Relaxed structures: I4/mcm Ni2B(101) on P-6m2 MoP(10-11)

7 cells of Ni2B(101) on 8 of MoP(10-11), with [10-1] along [1-210]; the film is strained by −0.1% and −1.7% in the plane and +1.2% along its normal. The learned potential PET-MAD placed the film on the substrate, for up to three pairs of terminations. DFT then relaxed up to 6 Å on each side of the interface, with the rest of the substrate held and the rest of the film rigid, and the same atoms of each slab alone.

The interface (49 B, 48 Mo, 98 Ni and 48 P atoms), relaxed in r2SCAN+rVV10:
243
Lattice="-6.4584 0 0 -3.2292 -16.9389 0 0 0 35.84" pbc="T T F"
P -6.461 -15.765 6.597
P -3.232 -15.765 6.597
P -8.075 -11.53 6.597
P -4.846 -11.53 6.597
P -6.461 -7.295 6.597
P -3.232 -7.295 6.597
P -4.846 -3.061 6.597
P -1.617 -3.061 6.597
Mo -6.46 -13.321 7.107
Mo -3.231 -13.321 7.107
Mo -8.075 -9.086 7.107
Mo -4.846 -9.086 7.107
Mo -6.46 -4.851 7.107
Mo -3.231 -4.851 7.107
Mo -4.846 -0.617 7.107
Mo -1.617 -0.617 7.107
P -8.076 -13.968 8.737
P -4.847 -13.968 8.737
P -6.461 -9.734 8.737
P -3.232 -9.734 8.737
P -4.847 -5.499 8.737
P -1.618 -5.499 8.737
P -6.461 -1.264 8.737
P -3.232 -1.264 8.737
Mo -6.46 -15.801 9.098
Mo -3.231 -15.801 9.098
Mo -8.075 -11.566 9.098
Mo -4.846 -11.566 9.098
Mo -6.46 -7.331 9.098
Mo -3.231 -7.331 9.098
Mo -4.846 -3.096 9.098
Mo -1.617 -3.096 9.098
P -8.076 -16.403 10.83
P -4.847 -16.403 10.83
P -6.461 -12.168 10.83
P -3.232 -12.168 10.83
P -4.847 -7.934 10.83
P -1.617 -7.934 10.83
P -6.461 -3.699 10.83
P -3.232 -3.699 10.83
Mo -8.074 -13.98 11.188
Mo -4.845 -13.98 11.188
Mo -6.46 -9.745 11.188
Mo -3.23 -9.745 11.188
Mo -4.845 -5.511 11.188
Mo -1.616 -5.511 11.188
Mo -6.459 -1.276 11.188
Mo -3.23 -1.276 11.188
P -3.232 -14.577 12.94
P -8.084 -10.329 12.931
P -4.852 -10.333 12.941
P -6.454 -6.096 12.933
P -3.225 -6.099 12.924
P -1.614 -1.858 12.946
P -6.459 -14.565 12.957
P -4.832 -1.86 12.955
Mo -8.058 -16.378 13.283
Mo -4.847 -16.373 13.282
Mo -6.485 -12.136 13.269
Mo -3.235 -12.149 13.262
Mo -4.837 -7.906 13.265
Mo -1.616 -7.909 13.263
Mo -6.449 -3.666 13.281
Mo -3.213 -3.676 13.263
P -8.099 -12.746 15.002
P -4.871 -12.718 14.964
P -6.465 -8.498 14.99
P -3.235 -8.508 15.015
P -4.81 -4.266 14.995
P -1.594 -4.25 15.017
P -6.446 -0.041 14.995
P -3.215 -0.018 15.067
Mo -3.286 -14.555 15.407
Mo -6.483 -14.523 15.428
Mo -8.071 -10.305 15.368
Mo -4.871 -10.284 15.385
Mo -6.443 -6.076 15.377
Mo -3.203 -6.095 15.355
Mo -4.8 -1.849 15.414
Mo -1.566 -1.841 15.372
P -1.618 -6.668 17.134
P -8.21 -15.162 17.224
P -6.498 -10.979 17.248
P -3.215 -10.829 17.186
P -4.858 -6.72 17.165
P -4.9 -15.135 17.339
Mo -4.733 -12.681 17.315
P -6.295 -2.558 17.323
P -3.108 -2.382 17.261
Mo -8.212 -12.758 17.382
Mo -6.547 -8.527 17.39
Mo -4.527 -4.306 17.362
Mo -1.551 -4.262 17.426
Mo -0.074 -0.173 17.392
Mo -6.583 -16.921 17.473
Mo -3.202 -8.454 17.491
Ni -2.113 -1.547 19.105
Ni -2.259 -11.046 19.202
Ni -2.267 -6.299 19.167
Ni -8.559 -15.938 19.262
Ni -5.474 -13.676 19.31
B -6.693 -10.274 19.257
Ni -5.218 -8.803 19.3
Ni -5.013 -6.327 19.305
Ni -5.802 -3.811 19.252
Ni -4.868 -1.5 19.32
Ni -4.851 -16.051 19.43
B -3.451 -12.818 19.394
B -3.649 -3.192 19.448
B -6.743 -15.21 19.645
Ni -4.809 -11.229 19.576
Ni -8.002 -8.748 19.627
B -6.899 -5.434 19.583
B -0.271 -0.631 19.597
Ni -8.015 -13.585 19.734
B -3.469 -7.894 19.666
Ni -1.771 -3.906 19.874
Ni -6.8 -11.884 20.73
Ni -3.778 -4.775 20.742
Ni -6.786 -16.856 20.757
Ni -3.588 -14.397 20.788
Ni -6.778 -7.093 20.786
Ni -6.81 -2.237 20.826
Ni -3.516 -9.554 20.857
B -4.863 -12.732 21.032
B -4.923 -3.052 21.006
B -1.641 -0.644 21.012
B -8.103 -15.177 21.117
B -8.093 -10.316 21.06
B -4.847 -7.857 21.053
B -1.7 -5.504 21.091
Ni -3.032 -2.271 21.235
Ni -2.96 -11.956 21.295
Ni -6.193 -9.507 21.295
Ni -9.42 -16.773 21.36
Ni -6.19 -14.348 21.419
Ni -2.94 -7.084 21.372
Ni -6.245 -4.668 21.411
Ni -4.94 -16.009 22.411
Ni -8.183 -13.563 22.424
Ni -4.937 -11.153 22.398
Ni -1.686 -8.735 22.432
Ni -4.951 -6.316 22.422
Ni -1.776 -3.865 22.425
Ni -4.938 -1.481 22.42
B -3.02 -15.172 22.689
B -6.255 -12.732 22.678
B -3.01 -10.352 22.692
B -6.241 -7.925 22.669
B -3.045 -5.48 22.678
B -6.271 -3.067 22.703
B -3.026 -0.678 22.656
Ni -7.542 -16.002 22.925
Ni -4.324 -13.569 22.926
Ni -7.548 -11.154 22.918
Ni -4.331 -8.729 22.935
Ni -7.562 -6.308 22.94
Ni -4.334 -3.885 22.921
Ni -1.124 -1.461 22.932
Ni -9.525 -16.779 24.032
Ni -6.296 -14.359 24.032
Ni -3.067 -11.94 24.032
Ni -6.296 -9.52 24.032
Ni -3.067 -7.1 24.032
Ni -6.296 -4.68 24.032
Ni -3.067 -2.26 24.032
B -4.379 -15.172 24.289
B -7.608 -12.752 24.289
B -4.379 -10.332 24.289
B -7.608 -7.912 24.289
B -4.379 -5.492 24.289
B -1.15 -3.072 24.289
B -4.379 -0.653 24.289
Ni -5.694 -16.78 24.547
Ni -8.923 -14.36 24.547
Ni -5.694 -11.94 24.547
Ni -2.464 -9.52 24.547
Ni -5.694 -7.101 24.547
Ni -2.464 -4.681 24.547
Ni -5.694 -2.261 24.547
Ni -7.662 -15.994 25.652
Ni -4.433 -13.574 25.652
Ni -7.662 -11.154 25.652
Ni -4.433 -8.734 25.652
Ni -1.204 -6.315 25.652
Ni -4.433 -3.895 25.652
Ni -1.204 -1.475 25.652
B -5.746 -15.176 25.904
B -2.516 -12.756 25.904
B -5.746 -10.336 25.904
B -2.516 -7.916 25.904
B -5.746 -5.496 25.904
B -2.516 -3.077 25.904
B -5.745 -0.657 25.904
Ni -3.827 -15.993 26.144
Ni -7.056 -13.573 26.144
Ni -3.827 -11.153 26.144
Ni -7.056 -8.733 26.144
Ni -3.827 -6.314 26.144
Ni -7.056 -3.894 26.144
Ni -3.827 -1.474 26.144
Ni -5.797 -16.788 27.215
Ni -9.026 -14.368 27.215
Ni -5.797 -11.948 27.215
Ni -2.567 -9.529 27.215
Ni -5.797 -7.109 27.215
Ni -2.567 -4.689 27.215
Ni -5.797 -2.269 27.215
B -7.119 -15.158 27.55
B -3.89 -12.738 27.55
B -7.119 -10.319 27.55
B -3.89 -7.899 27.55
B -7.119 -5.479 27.55
B -3.89 -3.059 27.55
B -0.661 -0.639 27.55
Ni -8.417 -16.794 27.8
Ni -5.188 -14.374 27.8
Ni -8.417 -11.954 27.8
Ni -5.188 -9.534 27.8
Ni -1.959 -7.114 27.8
Ni -5.188 -4.695 27.8
Ni -1.959 -2.275 27.8
Ni -3.933 -16.039 28.9
Ni -7.163 -13.619 28.9
Ni -3.934 -11.199 28.9
Ni -7.163 -8.779 28.9
Ni -3.933 -6.359 28.9
Ni -7.163 -3.939 28.9
Ni -3.933 -1.52 28.9
B -8.474 -15.171 29.055
B -5.245 -12.751 29.055
B -2.016 -10.331 29.055
B -5.245 -7.911 29.055
B -2.016 -5.491 29.055
B -5.245 -3.072 29.055
B -2.016 -0.652 29.055
Ni -6.575 -15.997 29.29
Ni -3.345 -13.577 29.29
Ni -6.575 -11.157 29.29
Ni -3.345 -8.738 29.29
Ni -6.575 -6.318 29.29
Ni -3.345 -3.898 29.29
Ni -6.575 -1.478 29.29

The strained slab of I4/mcm Ni2B(101) alone (49 B and 98 Ni atoms), relaxed in r2SCAN+rVV10:
147
Lattice="-6.4584 0 0 -3.2292 -16.9389 0 0 0 23.04" pbc="T T F"
Ni -8.671 -15.997 6.507
Ni -5.441 -13.577 6.506
Ni -2.212 -11.157 6.507
Ni -5.441 -8.738 6.506
Ni -2.212 -6.318 6.506
Ni -5.442 -3.898 6.507
Ni -2.213 -1.478 6.507
B -6.763 -15.179 6.765
B -3.533 -12.759 6.765
B -6.763 -10.339 6.765
B -3.533 -7.92 6.764
B -6.762 -5.5 6.765
B -3.534 -3.08 6.765
B -0.304 -0.66 6.765
Ni -4.84 -16.041 6.912
Ni -8.069 -13.621 6.912
Ni -4.84 -11.202 6.912
Ni -8.069 -8.781 6.912
Ni -4.84 -6.362 6.911
Ni -1.611 -3.942 6.912
Ni -4.84 -1.522 6.912
Ni -6.813 -16.804 8.011
Ni -3.583 -14.384 8.011
Ni -6.812 -11.964 8.011
Ni -3.583 -9.545 8.011
Ni -6.812 -7.125 8.011
Ni -3.583 -4.705 8.01
Ni -6.813 -2.285 8.011
B -8.112 -15.171 8.258
B -4.883 -12.752 8.257
B -8.112 -10.332 8.258
B -4.882 -7.912 8.257
B -1.653 -5.492 8.257
B -4.883 -3.072 8.257
B -1.654 -0.652 8.258
Ni -9.421 -16.794 8.578
Ni -6.192 -14.375 8.577
Ni -2.963 -11.955 8.578
Ni -6.192 -9.535 8.578
Ni -2.963 -7.115 8.577
Ni -6.192 -4.695 8.578
Ni -2.963 -2.275 8.578
Ni -4.94 -16.011 9.653
Ni -8.169 -13.591 9.653
Ni -4.94 -11.171 9.653
Ni -1.711 -8.751 9.653
Ni -4.94 -6.331 9.653
Ni -1.711 -3.911 9.653
Ni -4.94 -1.492 9.653
B -3.024 -15.186 9.915
B -6.253 -12.766 9.915
B -3.024 -10.346 9.915
B -6.253 -7.926 9.916
B -3.024 -5.507 9.915
B -6.253 -3.087 9.915
B -3.024 -0.667 9.915
Ni -7.562 -16.003 10.149
Ni -4.333 -13.583 10.149
Ni -7.562 -11.163 10.149
Ni -4.333 -8.743 10.149
Ni -7.562 -6.324 10.149
Ni -4.333 -3.904 10.149
Ni -1.104 -1.484 10.149
Ni -9.53 -16.792 11.263
Ni -6.301 -14.372 11.263
Ni -3.072 -11.952 11.263
Ni -6.301 -9.532 11.263
Ni -3.072 -7.112 11.263
Ni -6.301 -4.693 11.263
Ni -3.072 -2.273 11.263
B -4.384 -15.184 11.52
B -7.613 -12.764 11.52
B -4.384 -10.345 11.52
B -7.613 -7.925 11.52
B -4.384 -5.505 11.52
B -1.155 -3.085 11.52
B -4.384 -0.665 11.52
Ni -5.698 -16.793 11.778
Ni -8.928 -14.373 11.778
Ni -5.698 -11.953 11.778
Ni -2.469 -9.533 11.778
Ni -5.698 -7.113 11.778
Ni -2.469 -4.693 11.778
Ni -5.698 -2.273 11.778
Ni -7.667 -16.006 12.883
Ni -4.438 -13.587 12.883
Ni -7.667 -11.167 12.883
Ni -4.438 -8.747 12.883
Ni -1.209 -6.327 12.883
Ni -4.438 -3.907 12.883
Ni -1.209 -1.487 12.883
B -5.75 -15.188 13.135
B -2.521 -12.769 13.135
B -5.75 -10.349 13.135
B -2.521 -7.929 13.135
B -5.75 -5.509 13.135
B -2.521 -3.089 13.135
B -5.75 -0.669 13.135
Ni -3.832 -16.006 13.375
Ni -7.061 -13.586 13.375
Ni -3.832 -11.166 13.375
Ni -7.061 -8.746 13.375
Ni -3.832 -6.326 13.375
Ni -7.061 -3.906 13.375
Ni -3.832 -1.486 13.375
Ni -5.801 -16.801 14.446
Ni -9.031 -14.381 14.446
Ni -5.801 -11.961 14.446
Ni -2.572 -9.541 14.446
Ni -5.801 -7.121 14.446
Ni -2.572 -4.701 14.446
Ni -5.801 -2.282 14.446
B -7.124 -15.171 14.781
B -3.895 -12.751 14.781
B -7.124 -10.331 14.781
B -3.895 -7.911 14.781
B -7.124 -5.492 14.781
B -3.895 -3.072 14.781
B -0.666 -0.652 14.781
Ni -8.422 -16.806 15.031
Ni -5.193 -14.386 15.031
Ni -8.422 -11.967 15.031
Ni -5.193 -9.547 15.031
Ni -1.964 -7.127 15.031
Ni -5.193 -4.707 15.031
Ni -1.964 -2.287 15.031
Ni -3.938 -16.051 16.131
Ni -7.168 -13.631 16.131
Ni -3.938 -11.211 16.131
Ni -7.168 -8.792 16.131
Ni -3.938 -6.372 16.131
Ni -7.168 -3.952 16.131
Ni -3.938 -1.532 16.131
B -8.479 -15.183 16.286
B -5.25 -12.764 16.286
B -2.021 -10.344 16.286
B -5.25 -7.924 16.286
B -2.021 -5.504 16.286
B -5.25 -3.084 16.286
B -2.021 -0.664 16.286
Ni -6.58 -16.01 16.521
Ni -3.35 -13.59 16.521
Ni -6.58 -11.17 16.521
Ni -3.35 -8.75 16.521
Ni -6.58 -6.33 16.521
Ni -3.35 -3.91 16.521
Ni -6.579 -1.49 16.521
